Relaxed structures from a DFT study of an adlayer of atomic Mo on Mo/N-terminated β-Mo2N(001)

They can include metastable forms and reference structures, such as a clean host or a free molecule. Learned potentials proposed many of the starting structures, and made any amorphous part.

A slab (Mo90N36), relaxed in rev-vdW-DF2 with the first 72 atoms held:
126
Lattice="12.0037 0 0 -3.0009 9.0027 0 0 0 27.5" pbc="T T F"
Mo 1.511 1.5 6
Mo 7.512 1.5 6
Mo -1.49 4.501 6
Mo 4.511 4.501 6
Mo 1.51 7.502 6
Mo 7.512 7.502 6
N 0.01 0 6.094
N 6.012 0 6.094
N 3.011 3.001 6.094
N 9.013 3.001 6.094
N 0.01 6.002 6.094
N 6.012 6.002 6.094
Mo 4.511 1.5 6.189
Mo 10.513 1.5 6.189
Mo 1.511 4.501 6.189
Mo 7.512 4.501 6.189
Mo -1.49 7.502 6.189
Mo 4.511 7.502 6.189
Mo 3.011 0 7.997
Mo 9.013 0 7.997
Mo 0.01 3.001 7.997
Mo 6.012 3.001 7.997
Mo 3.011 6.002 7.997
Mo 9.013 6.002 7.997
N 1.511 1.5 8.091
N 7.512 1.5 8.091
N -1.49 4.501 8.091
N 4.511 4.501 8.091
N 1.51 7.502 8.091
N 7.512 7.502 8.091
Mo 0.01 0 8.185
Mo 6.012 0 8.185
Mo 3.011 3.001 8.185
Mo 9.013 3.001 8.185
Mo 0.01 6.002 8.185
Mo 6.012 6.002 8.185
Mo 4.511 1.5 9.993
Mo 10.513 1.5 9.993
Mo 1.511 4.501 9.993
Mo 7.512 4.501 9.993
Mo -1.49 7.502 9.993
Mo 4.511 7.502 9.993
N 3.011 0 10.088
N 9.013 0 10.088
N 0.01 3.001 10.088
N 6.012 3.001 10.088
N 3.011 6.002 10.088
N 9.013 6.002 10.088
Mo 1.511 1.5 10.182
Mo 7.512 1.5 10.182
Mo -1.49 4.501 10.182
Mo 4.511 4.501 10.182
Mo 1.51 7.502 10.182
Mo 7.512 7.502 10.182
Mo 0.01 0 11.99
Mo 6.012 0 11.99
Mo 3.011 3.001 11.99
Mo 9.013 3.001 11.99
Mo 0.01 6.002 11.99
Mo 6.012 6.002 11.99
N 4.511 1.5 12.084
N 10.513 1.5 12.084
N 1.511 4.501 12.084
N 7.512 4.501 12.084
N -1.49 7.502 12.084
N 4.511 7.502 12.084
Mo 3.011 0 12.178
Mo 9.013 0 12.178
Mo 0.01 3.001 12.178
Mo 6.012 3.001 12.178
Mo 3.011 6.002 12.178
Mo 9.013 6.002 12.178
Mo 1.512 1.499 13.89
Mo 7.514 1.499 13.891
Mo -1.488 4.499 13.89
Mo 4.513 4.5 13.89
Mo 1.511 7.502 13.891
Mo 7.513 7.501 13.891
N 0.01 0.001 14.113
N 6.011 0.001 14.113
N 3.011 3.002 14.113
N 9.012 3.002 14.113
N 0.01 6.003 14.113
N 6.011 6.003 14.113
Mo 4.509 1.501 14.184
Mo 10.511 1.502 14.184
Mo 1.508 4.502 14.184
Mo 7.51 4.503 14.184
Mo -1.491 7.505 14.183
Mo 4.511 7.505 14.183
N 1.51 1.502 15.973
N 7.512 1.503 15.974
N -1.491 4.504 15.973
N 4.511 4.503 15.973
N 1.51 7.504 15.974
N 7.512 7.505 15.974
Mo 3.01 0.002 16.093
Mo 9.012 0.003 16.094
Mo 0.01 3.003 16.093
Mo 6.011 3.003 16.095
Mo 3.01 6.004 16.095
Mo 9.012 6.004 16.095
Mo 0.008 0.004 16.252
Mo 6.01 0.003 16.252
Mo 3.009 3.005 16.252
Mo 9.012 3.004 16.252
Mo 0.008 6.006 16.252
Mo 6.01 6.005 16.252
Mo 1.511 1.503 18.038
Mo 4.512 1.503 17.973
Mo 7.512 1.502 18.038
Mo 10.514 1.503 17.973
Mo -1.49 4.504 18.038
Mo 1.51 4.504 17.973
Mo 4.511 4.503 18.038
Mo 7.512 4.503 17.973
Mo -1.492 7.505 17.973
Mo 1.509 7.504 18.038
Mo 4.51 7.504 17.973
Mo 7.511 7.504 18.038
Mo 3.01 0.003 19.378
Mo 9.012 0.003 19.378
Mo 0.009 3.005 19.378
Mo 6.01 3.003 19.378
Mo 3.009 6.005 19.378
Mo 9.011 6.005 19.378

A slab (Mo90N36), relaxed in rev-vdW-DF2 with the first 72 atoms held:
126
Lattice="12.0037 0 0 -3.0009 9.0027 0 0 0 27.5" pbc="T T F"
Mo 1.511 1.5 6
Mo 7.512 1.5 6
Mo -1.49 4.501 6
Mo 4.511 4.501 6
Mo 1.51 7.502 6
Mo 7.512 7.502 6
N 0.01 0 6.094
N 6.012 0 6.094
N 3.011 3.001 6.094
N 9.013 3.001 6.094
N 0.01 6.002 6.094
N 6.012 6.002 6.094
Mo 4.511 1.5 6.189
Mo 10.513 1.5 6.189
Mo 1.511 4.501 6.189
Mo 7.512 4.501 6.189
Mo -1.49 7.502 6.189
Mo 4.511 7.502 6.189
Mo 3.011 0 7.997
Mo 9.013 0 7.997
Mo 0.01 3.001 7.997
Mo 6.012 3.001 7.997
Mo 3.011 6.002 7.997
Mo 9.013 6.002 7.997
N 1.511 1.5 8.091
N 7.512 1.5 8.091
N -1.49 4.501 8.091
N 4.511 4.501 8.091
N 1.51 7.502 8.091
N 7.512 7.502 8.091
Mo 0.01 0 8.185
Mo 6.012 0 8.185
Mo 3.011 3.001 8.185
Mo 9.013 3.001 8.185
Mo 0.01 6.002 8.185
Mo 6.012 6.002 8.185
Mo 4.511 1.5 9.993
Mo 10.513 1.5 9.993
Mo 1.511 4.501 9.993
Mo 7.512 4.501 9.993
Mo -1.49 7.502 9.993
Mo 4.511 7.502 9.993
N 3.011 0 10.088
N 9.013 0 10.088
N 0.01 3.001 10.088
N 6.012 3.001 10.088
N 3.011 6.002 10.088
N 9.013 6.002 10.088
Mo 1.511 1.5 10.182
Mo 7.512 1.5 10.182
Mo -1.49 4.501 10.182
Mo 4.511 4.501 10.182
Mo 1.51 7.502 10.182
Mo 7.512 7.502 10.182
Mo 0.01 0 11.99
Mo 6.012 0 11.99
Mo 3.011 3.001 11.99
Mo 9.013 3.001 11.99
Mo 0.01 6.002 11.99
Mo 6.012 6.002 11.99
N 4.511 1.5 12.084
N 10.513 1.5 12.084
N 1.511 4.501 12.084
N 7.512 4.501 12.084
N -1.49 7.502 12.084
N 4.511 7.502 12.084
Mo 3.011 0 12.178
Mo 9.013 0 12.178
Mo 0.01 3.001 12.178
Mo 6.012 3.001 12.178
Mo 3.011 6.002 12.178
Mo 9.013 6.002 12.178
Mo 1.507 1.502 13.892
Mo 7.516 1.498 13.901
Mo -1.49 4.502 13.901
Mo 4.524 4.492 13.908
Mo 1.503 7.511 13.904
Mo 7.515 7.501 13.893
N 0.001 0.008 14.099
N 6.013 -0.001 14.095
N 3.011 3 14.094
N 9.011 3.002 14.146
N 0.003 6.01 14.094
N 6.019 5.996 14.084
Mo 4.514 1.504 14.185
Mo 10.504 1.511 14.189
Mo 1.501 4.497 14.173
Mo 7.523 4.499 14.191
Mo -1.506 7.504 14.198
Mo 4.526 7.51 14.186
N 1.499 1.504 15.966
N 7.523 1.513 15.978
N 4.522 4.495 16.02
N 10.501 4.489 15.981
Mo 3.011 5.998 16.008
N 1.501 7.511 16.014
N 7.516 7.512 15.968
Mo 9.027 0.028 16.114
Mo -0.019 2.978 16.12
Mo 9.01 5.994 16.101
Mo 0.011 8.989 16.129
Mo 5.999 0.005 16.216
Mo 3.005 2.993 16.217
Mo 6.01 3.022 16.154
Mo 0.011 6.015 16.213
Mo 6.009 6.028 16.198
Mo -2.986 9.002 16.226
Mo 9.006 3.003 16.314
Mo 1.567 4.535 17.82
Mo 4.475 7.463 17.838
Mo 4.482 1.48 17.919
Mo -1.453 7.52 17.945
Mo 1.57 1.468 18.043
Mo 10.545 1.484 18.031
Mo 7.439 4.551 18.03
Mo 4.315 4.707 18.046
Mo 1.692 7.335 18.034
Mo 7.527 7.502 18.039
Mo 7.457 1.492 18.066
Mo -1.453 4.535 18.06
Mo 0.111 3.044 19.34
Mo 5.895 3.025 19.305
Mo 5.948 8.907 19.347
Mo 0.059 8.964 19.342
Mo 8.972 3.031 19.447
Mo 9.086 6.11 19.398

A slab (Mo90N36), relaxed in rev-vdW-DF2 with the first 72 atoms held:
126
Lattice="12.0037 0 0 -3.0009 9.0027 0 0 0 27.5" pbc="T T F"
Mo 1.511 1.5 6
Mo 7.512 1.5 6
Mo -1.49 4.501 6
Mo 4.511 4.501 6
Mo 1.51 7.502 6
Mo 7.512 7.502 6
N 0.01 0 6.094
N 6.012 0 6.094
N 3.011 3.001 6.094
N 9.013 3.001 6.094
N 0.01 6.002 6.094
N 6.012 6.002 6.094
Mo 4.511 1.5 6.189
Mo 10.513 1.5 6.189
Mo 1.511 4.501 6.189
Mo 7.512 4.501 6.189
Mo -1.49 7.502 6.189
Mo 4.511 7.502 6.189
Mo 3.011 0 7.997
Mo 9.013 0 7.997
Mo 0.01 3.001 7.997
Mo 6.012 3.001 7.997
Mo 3.011 6.002 7.997
Mo 9.013 6.002 7.997
N 1.511 1.5 8.091
N 7.512 1.5 8.091
N -1.49 4.501 8.091
N 4.511 4.501 8.091
N 1.51 7.502 8.091
N 7.512 7.502 8.091
Mo 0.01 0 8.185
Mo 6.012 0 8.185
Mo 3.011 3.001 8.185
Mo 9.013 3.001 8.185
Mo 0.01 6.002 8.185
Mo 6.012 6.002 8.185
Mo 4.511 1.5 9.993
Mo 10.513 1.5 9.993
Mo 1.511 4.501 9.993
Mo 7.512 4.501 9.993
Mo -1.49 7.502 9.993
Mo 4.511 7.502 9.993
N 3.011 0 10.088
N 9.013 0 10.088
N 0.01 3.001 10.088
N 6.012 3.001 10.088
N 3.011 6.002 10.088
N 9.013 6.002 10.088
Mo 1.511 1.5 10.182
Mo 7.512 1.5 10.182
Mo -1.49 4.501 10.182
Mo 4.511 4.501 10.182
Mo 1.51 7.502 10.182
Mo 7.512 7.502 10.182
Mo 0.01 0 11.99
Mo 6.012 0 11.99
Mo 3.011 3.001 11.99
Mo 9.013 3.001 11.99
Mo 0.01 6.002 11.99
Mo 6.012 6.002 11.99
N 4.511 1.5 12.084
N 10.513 1.5 12.084
N 1.511 4.501 12.084
N 7.512 4.501 12.084
N -1.49 7.502 12.084
N 4.511 7.502 12.084
Mo 3.011 0 12.178
Mo 9.013 0 12.178
Mo 0.01 3.001 12.178
Mo 6.012 3.001 12.178
Mo 3.011 6.002 12.178
Mo 9.013 6.002 12.178
Mo 1.51 1.5 13.899
Mo 7.513 1.5 13.899
Mo -1.49 4.501 13.898
Mo 4.511 4.501 13.9
Mo 1.51 7.502 13.899
Mo 7.513 7.502 13.899
N 0.009 0.001 14.079
N 6.012 0 14.079
N 3.01 3.001 14.08
N 9.013 3.001 14.079
N 0.009 6.002 14.079
N 6.012 6.002 14.079
Mo 4.511 1.501 14.184
Mo 10.512 1.501 14.184
Mo 1.51 4.502 14.184
Mo 7.512 4.502 14.184
Mo -1.491 7.503 14.184
Mo 4.511 7.503 14.184
N 1.51 1.502 16.001
N 7.511 1.501 16.001
N -1.492 4.502 16
N 4.511 4.503 16.001
N 1.509 7.503 16.001
N 7.512 7.504 16.001
Mo 0.01 0 16.177
Mo 3.01 0.001 16.226
Mo 6.012 0 16.177
Mo 9.012 0.001 16.226
Mo 0.009 3.001 16.226
Mo 3.011 3.001 16.178
Mo 6.011 3.002 16.226
Mo 9.013 3.001 16.177
Mo 0.01 6.002 16.178
Mo 3.01 6.003 16.226
Mo 6.011 6.002 16.177
Mo 9.011 6.002 16.226
Mo 4.511 1.502 17.984
Mo 10.512 1.501 17.985
Mo 1.51 4.502 17.984
Mo 7.511 4.503 17.985
Mo -1.491 7.503 17.984
Mo 4.511 7.504 17.985
Mo 1.509 1.501 18.058
Mo 7.512 1.502 18.057
Mo -1.491 4.502 18.057
Mo 4.511 4.503 18.058
Mo 1.51 7.504 18.058
Mo 7.512 7.503 18.058
Mo 0.009 0 19.42
Mo 6.011 0.001 19.419
Mo 3.01 3.002 19.419
Mo 9.012 3.002 19.42
Mo 0.008 6.003 19.419
Mo 6.013 6.002 19.42

A slab (Mo90N36), relaxed in rev-vdW-DF2 with the first 72 atoms held:
126
Lattice="12.0037 0 0 -3.0009 9.0027 0 0 0 27.5" pbc="T T F"
Mo 1.511 1.5 6
Mo 7.512 1.5 6
Mo -1.49 4.501 6
Mo 4.511 4.501 6
Mo 1.51 7.502 6
Mo 7.512 7.502 6
N 0.01 0 6.094
N 6.012 0 6.094
N 3.011 3.001 6.094
N 9.013 3.001 6.094
N 0.01 6.002 6.094
N 6.012 6.002 6.094
Mo 4.511 1.5 6.189
Mo 10.513 1.5 6.189
Mo 1.511 4.501 6.189
Mo 7.512 4.501 6.189
Mo -1.49 7.502 6.189
Mo 4.511 7.502 6.189
Mo 3.011 0 7.997
Mo 9.013 0 7.997
Mo 0.01 3.001 7.997
Mo 6.012 3.001 7.997
Mo 3.011 6.002 7.997
Mo 9.013 6.002 7.997
N 1.511 1.5 8.091
N 7.512 1.5 8.091
N -1.49 4.501 8.091
N 4.511 4.501 8.091
N 1.51 7.502 8.091
N 7.512 7.502 8.091
Mo 0.01 0 8.185
Mo 6.012 0 8.185
Mo 3.011 3.001 8.185
Mo 9.013 3.001 8.185
Mo 0.01 6.002 8.185
Mo 6.012 6.002 8.185
Mo 4.511 1.5 9.993
Mo 10.513 1.5 9.993
Mo 1.511 4.501 9.993
Mo 7.512 4.501 9.993
Mo -1.49 7.502 9.993
Mo 4.511 7.502 9.993
N 3.011 0 10.088
N 9.013 0 10.088
N 0.01 3.001 10.088
N 6.012 3.001 10.088
N 3.011 6.002 10.088
N 9.013 6.002 10.088
Mo 1.511 1.5 10.182
Mo 7.512 1.5 10.182
Mo -1.49 4.501 10.182
Mo 4.511 4.501 10.182
Mo 1.51 7.502 10.182
Mo 7.512 7.502 10.182
Mo 0.01 0 11.99
Mo 6.012 0 11.99
Mo 3.011 3.001 11.99
Mo 9.013 3.001 11.99
Mo 0.01 6.002 11.99
Mo 6.012 6.002 11.99
N 4.511 1.5 12.084
N 10.513 1.5 12.084
N 1.511 4.501 12.084
N 7.512 4.501 12.084
N -1.49 7.502 12.084
N 4.511 7.502 12.084
Mo 3.011 0 12.178
Mo 9.013 0 12.178
Mo 0.01 3.001 12.178
Mo 6.012 3.001 12.178
Mo 3.011 6.002 12.178
Mo 9.013 6.002 12.178
Mo 1.505 1.506 13.913
Mo 7.516 1.495 13.886
Mo -1.492 4.505 13.901
Mo 4.512 4.502 13.885
Mo 1.516 7.497 13.887
Mo 7.513 7.505 13.89
N 0.012 0.001 14.089
N 6.004 0.006 14.102
N 3.002 3.012 14.087
N 9.012 3.001 14.112
N 0.008 6.006 14.136
N 6.009 6.004 14.099
Mo 4.508 1.51 14.184
Mo 10.506 1.495 14.196
Mo 1.502 4.51 14.185
Mo 7.525 4.513 14.188
Mo -1.488 7.497 14.185
Mo 4.508 7.511 14.184
N 1.506 1.513 16.02
N 7.505 1.51 15.962
N -1.487 4.497 15.986
N 4.503 4.517 15.967
N 1.503 7.495 15.984
N 7.516 7.499 15.961
Mo 9.022 0.011 16.066
Mo 5.998 3.001 16.119
Mo 2.986 6.019 16.138
Mo 9.01 5.993 16.12
Mo 0.029 8.992 16.06
Mo 6.02 0.033 16.236
Mo 11.986 0.02 16.211
Mo 0.021 2.991 16.162
Mo 3.028 3.001 16.21
Mo 8.999 2.984 16.247
Mo 6.008 6.006 16.225
Mo 0.01 5.986 16.292
Mo 4.457 1.528 17.855
Mo 7.485 4.49 17.939
Mo -1.521 7.565 17.923
Mo 1.637 1.367 18.049
Mo 7.513 1.489 18.036
Mo 10.511 1.456 17.979
Mo 1.544 4.467 18.027
Mo 4.52 4.515 18.031
Mo 4.519 7.525 17.955
Mo 7.47 7.519 18.032
Mo 10.51 4.467 18.056
Mo 1.504 7.536 18.066
Mo 0.041 2.928 19.333
Mo 8.904 5.97 19.338
Mo 5.974 2.967 19.353
Mo 3.107 6.082 19.389
Mo -0.032 6.171 19.396
Mo 6.001 9 19.418

A slab (Mo94N36), relaxed in rev-vdW-DF2 with the first 72 atoms held:
130
Lattice="12.0037 0 0 -3.0009 9.0027 0 0 0 27.5" pbc="T T F"
Mo 1.511 1.5 6
Mo 7.512 1.5 6
Mo -1.49 4.501 6
Mo 4.511 4.501 6
Mo 1.51 7.502 6
Mo 7.512 7.502 6
N 0.01 0 6.094
N 6.012 0 6.094
N 3.011 3.001 6.094
N 9.013 3.001 6.094
N 0.01 6.002 6.094
N 6.012 6.002 6.094
Mo 4.511 1.5 6.189
Mo 10.513 1.5 6.189
Mo 1.511 4.501 6.189
Mo 7.512 4.501 6.189
Mo -1.49 7.502 6.189
Mo 4.511 7.502 6.189
Mo 3.011 0 7.997
Mo 9.013 0 7.997
Mo 0.01 3.001 7.997
Mo 6.012 3.001 7.997
Mo 3.011 6.002 7.997
Mo 9.013 6.002 7.997
N 1.511 1.5 8.091
N 7.512 1.5 8.091
N -1.49 4.501 8.091
N 4.511 4.501 8.091
N 1.51 7.502 8.091
N 7.512 7.502 8.091
Mo 0.01 0 8.185
Mo 6.012 0 8.185
Mo 3.011 3.001 8.185
Mo 9.013 3.001 8.185
Mo 0.01 6.002 8.185
Mo 6.012 6.002 8.185
Mo 4.511 1.5 9.993
Mo 10.513 1.5 9.993
Mo 1.511 4.501 9.993
Mo 7.512 4.501 9.993
Mo -1.49 7.502 9.993
Mo 4.511 7.502 9.993
N 3.011 0 10.088
N 9.013 0 10.088
N 0.01 3.001 10.088
N 6.012 3.001 10.088
N 3.011 6.002 10.088
N 9.013 6.002 10.088
Mo 1.511 1.5 10.182
Mo 7.512 1.5 10.182
Mo -1.49 4.501 10.182
Mo 4.511 4.501 10.182
Mo 1.51 7.502 10.182
Mo 7.512 7.502 10.182
Mo 0.01 0 11.99
Mo 6.012 0 11.99
Mo 3.011 3.001 11.99
Mo 9.013 3.001 11.99
Mo 0.01 6.002 11.99
Mo 6.012 6.002 11.99
N 4.511 1.5 12.084
N 10.513 1.5 12.084
N 1.511 4.501 12.084
N 7.512 4.501 12.084
N -1.49 7.502 12.084
N 4.511 7.502 12.084
Mo 3.011 0 12.178
Mo 9.013 0 12.178
Mo 0.01 3.001 12.178
Mo 6.012 3.001 12.178
Mo 3.011 6.002 12.178
Mo 9.013 6.002 12.178
Mo 1.515 1.494 13.896
Mo 7.508 1.507 13.896
Mo -1.498 4.508 13.898
Mo 4.524 4.49 13.883
Mo 1.498 7.514 13.883
Mo 7.519 7.496 13.898
N 6.008 0.003 14.098
N 3.015 2.998 14.098
N 9.009 3.003 14.108
N 0.013 5.997 14.103
N 6.009 6.006 14.103
N -2.987 9 14.108
Mo 4.512 1.501 14.195
Mo 10.513 1.5 14.192
Mo 1.499 4.483 14.204
Mo 7.519 4.506 14.194
Mo -1.497 7.498 14.194
Mo 4.523 7.52 14.204
N 1.51 1.487 15.974
N 7.513 1.514 15.974
N 4.524 4.492 15.958
N 10.502 4.495 15.975
Mo 3.011 6.001 16.048
N 1.497 7.511 15.958
N 7.524 7.508 15.975
Mo 9.056 0.041 16.098
Mo -0.033 2.96 16.098
Mo 6.013 3.004 16.146
Mo 9.012 6.001 16.128
Mo 0.008 8.999 16.146
Mo 5.979 0.049 16.2
Mo 3.044 2.951 16.2
Mo 8.997 3.013 16.244
Mo -0.052 6.039 16.211
Mo 6.074 5.965 16.211
Mo -2.976 8.99 16.244
Mo 1.524 4.51 17.816
Mo 4.498 7.493 17.816
Mo 10.514 1.501 17.967
Mo 7.507 4.503 18.047
Mo -1.484 7.502 18.047
Mo 1.51 1.529 18.065
Mo 4.512 1.501 18.11
Mo 7.513 1.471 18.065
Mo -1.464 4.511 18.062
Mo 4.505 4.514 18.058
Mo 1.517 7.49 18.057
Mo 7.485 7.493 18.062
Mo 9.012 6.002 19.436
Mo 2.988 0.012 19.465
Mo 9.131 0.133 19.486
Mo -0.106 2.869 19.486
Mo 6.035 2.99 19.465
Mo 2.788 3.38 19.601
Mo 0.406 5.765 19.618
Mo 5.615 6.24 19.618
Mo 3.234 8.625 19.601
Mo 3.011 6.002 19.83

A slab (Mo94N36), relaxed in rev-vdW-DF2 with the first 72 atoms held:
130
Lattice="12.0037 0 0 -3.0009 9.0027 0 0 0 27.5" pbc="T T F"
Mo 1.511 1.5 6
Mo 7.512 1.5 6
Mo -1.49 4.501 6
Mo 4.511 4.501 6
Mo 1.51 7.502 6
Mo 7.512 7.502 6
N 0.01 0 6.094
N 6.012 0 6.094
N 3.011 3.001 6.094
N 9.013 3.001 6.094
N 0.01 6.002 6.094
N 6.012 6.002 6.094
Mo 4.511 1.5 6.189
Mo 10.513 1.5 6.189
Mo 1.511 4.501 6.189
Mo 7.512 4.501 6.189
Mo -1.49 7.502 6.189
Mo 4.511 7.502 6.189
Mo 3.011 0 7.997
Mo 9.013 0 7.997
Mo 0.01 3.001 7.997
Mo 6.012 3.001 7.997
Mo 3.011 6.002 7.997
Mo 9.013 6.002 7.997
N 1.511 1.5 8.091
N 7.512 1.5 8.091
N -1.49 4.501 8.091
N 4.511 4.501 8.091
N 1.51 7.502 8.091
N 7.512 7.502 8.091
Mo 0.01 0 8.185
Mo 6.012 0 8.185
Mo 3.011 3.001 8.185
Mo 9.013 3.001 8.185
Mo 0.01 6.002 8.185
Mo 6.012 6.002 8.185
Mo 4.511 1.5 9.993
Mo 10.513 1.5 9.993
Mo 1.511 4.501 9.993
Mo 7.512 4.501 9.993
Mo -1.49 7.502 9.993
Mo 4.511 7.502 9.993
N 3.011 0 10.088
N 9.013 0 10.088
N 0.01 3.001 10.088
N 6.012 3.001 10.088
N 3.011 6.002 10.088
N 9.013 6.002 10.088
Mo 1.511 1.5 10.182
Mo 7.512 1.5 10.182
Mo -1.49 4.501 10.182
Mo 4.511 4.501 10.182
Mo 1.51 7.502 10.182
Mo 7.512 7.502 10.182
Mo 0.01 0 11.99
Mo 6.012 0 11.99
Mo 3.011 3.001 11.99
Mo 9.013 3.001 11.99
Mo 0.01 6.002 11.99
Mo 6.012 6.002 11.99
N 4.511 1.5 12.084
N 10.513 1.5 12.084
N 1.511 4.501 12.084
N 7.512 4.501 12.084
N -1.49 7.502 12.084
N 4.511 7.502 12.084
Mo 3.011 0 12.178
Mo 9.013 0 12.178
Mo 0.01 3.001 12.178
Mo 6.012 3.001 12.178
Mo 3.011 6.002 12.178
Mo 9.013 6.002 12.178
Mo 1.512 1.498 13.9
Mo 7.514 1.498 13.9
Mo -1.49 4.501 13.876
Mo 4.511 4.502 13.876
Mo 1.509 7.505 13.9
Mo 7.511 7.505 13.9
N 0.01 0 14.109
N 6.012 0 14.109
N 3.01 3.001 14.105
N 9.012 3.001 14.104
N 0.011 6.002 14.105
N 6.013 6.002 14.104
Mo 4.507 1.489 14.198
Mo 10.51 1.489 14.198
Mo 1.511 4.502 14.194
Mo 7.512 4.501 14.195
Mo -1.486 7.514 14.198
Mo 4.515 7.514 14.198
N -1.489 4.501 15.936
N 4.511 4.501 15.935
N 1.509 1.491 15.982
N 7.511 1.491 15.982
N 1.512 7.512 15.982
N 7.514 7.512 15.982
Mo 3.011 0 16.104
Mo 9.013 0 16.108
Mo -0.016 2.971 16.083
Mo 5.985 2.969 16.078
Mo 3.036 6.032 16.082
Mo 9.04 6.033 16.078
Mo 0.01 0 16.245
Mo 6.012 0 16.245
Mo 3.037 2.949 16.218
Mo 9.041 2.948 16.216
Mo -0.016 6.054 16.218
Mo 5.984 6.055 16.215
Mo 1.511 4.502 17.868
Mo 7.512 4.501 17.86
Mo 4.509 1.478 18.025
Mo 10.508 1.479 18.026
Mo -1.495 4.503 18.016
Mo 4.515 4.501 18.016
Mo -1.488 7.525 18.026
Mo 4.516 7.524 18.025
Mo 1.519 1.543 18.089
Mo 7.52 1.547 18.09
Mo 1.501 7.46 18.089
Mo 7.505 7.456 18.089
Mo 3.011 0.001 19.463
Mo 6.011 9.001 19.46
Mo 5.817 2.847 19.579
Mo -0.178 2.855 19.566
Mo 2.834 3.345 19.57
Mo 8.824 3.357 19.571
Mo 6.2 5.645 19.571
Mo 0.19 5.657 19.571
Mo 3.199 6.148 19.567
Mo 9.208 6.156 19.579

A slab (Mo94N36), relaxed in rev-vdW-DF2 with the first 72 atoms held:
130
Lattice="12.0037 0 0 -3.0009 9.0027 0 0 0 27.5" pbc="T T F"
Mo 1.511 1.5 6
Mo 7.512 1.5 6
Mo -1.49 4.501 6
Mo 4.511 4.501 6
Mo 1.51 7.502 6
Mo 7.512 7.502 6
N 0.01 0 6.094
N 6.012 0 6.094
N 3.011 3.001 6.094
N 9.013 3.001 6.094
N 0.01 6.002 6.094
N 6.012 6.002 6.094
Mo 4.511 1.5 6.189
Mo 10.513 1.5 6.189
Mo 1.511 4.501 6.189
Mo 7.512 4.501 6.189
Mo -1.49 7.502 6.189
Mo 4.511 7.502 6.189
Mo 3.011 0 7.997
Mo 9.013 0 7.997
Mo 0.01 3.001 7.997
Mo 6.012 3.001 7.997
Mo 3.011 6.002 7.997
Mo 9.013 6.002 7.997
N 1.511 1.5 8.091
N 7.512 1.5 8.091
N -1.49 4.501 8.091
N 4.511 4.501 8.091
N 1.51 7.502 8.091
N 7.512 7.502 8.091
Mo 0.01 0 8.185
Mo 6.012 0 8.185
Mo 3.011 3.001 8.185
Mo 9.013 3.001 8.185
Mo 0.01 6.002 8.185
Mo 6.012 6.002 8.185
Mo 4.511 1.5 9.993
Mo 10.513 1.5 9.993
Mo 1.511 4.501 9.993
Mo 7.512 4.501 9.993
Mo -1.49 7.502 9.993
Mo 4.511 7.502 9.993
N 3.011 0 10.088
N 9.013 0 10.088
N 0.01 3.001 10.088
N 6.012 3.001 10.088
N 3.011 6.002 10.088
N 9.013 6.002 10.088
Mo 1.511 1.5 10.182
Mo 7.512 1.5 10.182
Mo -1.49 4.501 10.182
Mo 4.511 4.501 10.182
Mo 1.51 7.502 10.182
Mo 7.512 7.502 10.182
Mo 0.01 0 11.99
Mo 6.012 0 11.99
Mo 3.011 3.001 11.99
Mo 9.013 3.001 11.99
Mo 0.01 6.002 11.99
Mo 6.012 6.002 11.99
N 4.511 1.5 12.084
N 10.513 1.5 12.084
N 1.511 4.501 12.084
N 7.512 4.501 12.084
N -1.49 7.502 12.084
N 4.511 7.502 12.084
Mo 3.011 0 12.178
Mo 9.013 0 12.178
Mo 0.01 3.001 12.178
Mo 6.012 3.001 12.178
Mo 3.011 6.002 12.178
Mo 9.013 6.002 12.178
Mo 1.511 1.499 13.907
Mo 7.517 1.495 13.895
Mo -1.491 4.5 13.893
Mo 4.503 4.504 13.87
Mo 1.506 7.504 13.902
Mo 7.514 7.505 13.893
N 6.005 0.005 14.084
N 3.001 2.999 14.122
N 9.022 2.991 14.124
N 0.007 6.004 14.127
N 6.013 6.005 14.083
N -2.986 9 14.082
Mo 4.507 1.511 14.192
Mo 10.528 1.496 14.204
Mo 1.508 4.506 14.197
Mo 7.525 4.492 14.192
Mo -1.495 7.495 14.213
Mo 4.487 7.502 14.199
N 4.495 4.487 15.925
N 1.512 1.507 15.997
N 7.506 1.495 15.976
Mo 5.967 2.972 16.036
N -1.484 4.502 15.962
Mo 2.998 5.967 16.04
N 1.491 7.494 15.988
N 7.529 7.523 15.966
Mo 9.041 0.027 16.14
Mo 0 3.021 16.129
Mo 9.078 6.052 16.072
Mo 5.976 0.015 16.194
Mo 9.056 2.902 16.249
Mo 6.017 6.052 16.169
Mo -2.977 9.001 16.195
Mo 0.005 8.99 16.166
Mo 2.999 2.989 16.256
Mo -0.005 6.038 16.265
Mo 7.49 4.479 17.834
Mo 4.448 7.502 17.892
Mo 4.569 1.545 18.022
Mo 10.478 4.468 18.044
Mo 4.571 4.571 18.009
Mo 10.567 1.383 18.08
Mo 1.543 1.533 18.068
Mo 7.485 1.51 18.071
Mo 1.555 4.534 18.062
Mo 7.491 7.422 18.054
Mo -1.595 7.514 18.1
Mo 1.508 7.486 18.086
Mo 3.096 0.069 19.398
Mo 9.169 2.766 19.527
Mo 0.157 3.115 19.48
Mo 3.298 3.161 19.537
Mo -0.266 6.058 19.516
Mo 5.865 8.747 19.472
Mo 8.61 5.682 19.612
Mo 3.236 6.194 19.587
Mo 6.253 3.374 19.654
Mo 5.969 5.942 19.89
